Relaxed structures: Fm-3m HfO2(111) on P21/m V2O5(001)

2 cells of HfO2(111) on 1 of V2O5(001), with [10-1] along [010]; the film is strained by +1.3% and −0.4% in the plane and −0.4% along its normal. The learned potential PET-MAD placed the film on the substrate, for up to three pairs of terminations. DFT then relaxed up to 6 Å on each side of the interface, with the rest of the substrate held and the rest of the film rigid, and the same atoms of each slab alone.

The interface (14 Hf, 58 O and 12 V atoms), relaxed in r2SCAN+rVV10:
84
Lattice="3.549 0 0 0 6.2482 0 0 0 56" pbc="T T F"
O 2.665 1.88 7.282
O 2.66 5.883 8.663
V 2.663 1.484 8.786
O 0.885 1.509 9.398
O 2.659 3.382 9.528
V 2.659 4.907 10.084
O 0.885 5.21 10.545
O 2.659 0.82 11.026
V 0.884 1.134 11.472
O 0.885 2.663 12.001
O 2.659 4.529 12.172
V 0.884 4.567 12.777
O 0.887 0.152 12.903
O 2.662 1.953 14.274
O 0.887 4.147 14.284
O 2.662 5.948 15.655
V 2.662 1.554 15.799
O 0.887 1.559 16.399
O 2.662 3.425 16.553
V 2.662 4.974 17.084
O 0.887 5.287 17.555
O 2.662 0.85 17.999
V 0.887 1.163 18.47
O 0.887 2.712 19.001
O 2.662 4.577 19.155
V 0.887 4.583 19.755
O 0.887 0.189 19.899
O 2.662 1.99 21.27
O 0.887 4.184 21.28
O 2.665 6.013 22.661
V 2.663 1.623 22.786
O 0.89 1.631 23.389
O 2.665 3.501 23.537
V 2.666 5.037 24.073
O 0.891 5.344 24.561
O 2.665 0.941 25.005
V 0.89 1.257 25.461
O 0.891 2.785 26.015
O 2.666 4.661 26.141
V 0.893 4.7 26.723
O 0.891 0.277 26.894
O 0.895 4.286 28.257
O 2.672 5.656 29.718
O 0.899 2.172 29.873
Hf 2.674 1.293 30.548
Hf 0.899 4.487 30.539
O 2.674 3.543 31.182
O 0.898 0.115 31.401
O 2.673 1.417 32.64
O 0.899 4.314 32.781
Hf 2.674 3.39 33.425
Hf 0.899 0.288 33.47
O 2.674 5.536 34.131
O 0.899 2.272 34.221
O 0.899 0.273 35.644
O 2.674 3.397 35.644
Hf 0.899 2.351 36.366
Hf 2.674 5.475 36.366
O 2.674 1.306 37.087
O 0.899 4.43 37.087
O 0.899 2.356 38.542
O 2.674 5.48 38.542
Hf 2.674 1.31 39.264
Hf 0.899 4.434 39.264
O 0.899 0.265 39.985
O 2.674 3.389 39.985
O 2.674 1.315 41.44
O 0.899 4.439 41.44
Hf 0.899 0.269 42.162
Hf 2.674 3.393 42.162
O 0.899 2.347 42.883
O 2.674 5.471 42.883
O 0.9 0.288 44.35
O 2.674 3.413 44.35
Hf 0.902 2.374 45.071
Hf 2.676 5.498 45.071
O 2.675 1.327 45.807
O 0.901 4.451 45.807
O 0.9 2.4 47.207
O 2.674 5.524 47.207
Hf 2.672 1.323 47.933
Hf 0.897 4.447 47.933
O 0.902 0.328 48.722
O 2.676 3.452 48.722

The strained slab of Fm-3m HfO2(111) alone (14 Hf and 28 O atoms), relaxed in r2SCAN+rVV10:
42
Lattice="3.549 0 0 0 6.2482 0 0 0 32" pbc="T T F"
O 2.674 5.511 6.528
O 0.9 2.228 6.61
Hf 2.676 1.26 7.323
Hf 0.901 4.443 7.385
O 2.675 3.438 8.035
O 0.9 0.156 8.135
O 2.675 1.353 9.439
O 0.9 4.357 9.529
Hf 0.899 0.268 10.236
Hf 2.675 3.365 10.206
O 2.674 5.496 10.919
O 0.9 2.292 10.97
O 0.9 0.27 12.415
O 2.674 3.394 12.415
Hf 0.9 2.348 13.137
Hf 2.675 5.472 13.137
O 2.675 1.302 13.858
O 0.9 4.426 13.858
O 0.9 2.353 15.313
O 2.674 5.477 15.313
Hf 2.675 1.306 16.035
Hf 0.9 4.43 16.035
O 0.9 0.261 16.756
O 2.675 3.385 16.756
O 2.674 1.311 18.211
O 0.9 4.435 18.211
Hf 0.9 0.265 18.933
Hf 2.675 3.389 18.933
O 0.9 2.344 19.654
O 2.675 5.468 19.654
O 0.901 0.285 21.12
O 2.675 3.409 21.12
Hf 0.902 2.371 21.842
Hf 2.677 5.495 21.842
O 2.676 1.323 22.577
O 0.901 4.448 22.577
O 0.901 2.396 23.977
O 2.675 5.52 23.977
Hf 2.673 1.319 24.704
Hf 0.898 4.443 24.704
O 0.902 0.325 25.493
O 2.677 3.449 25.493
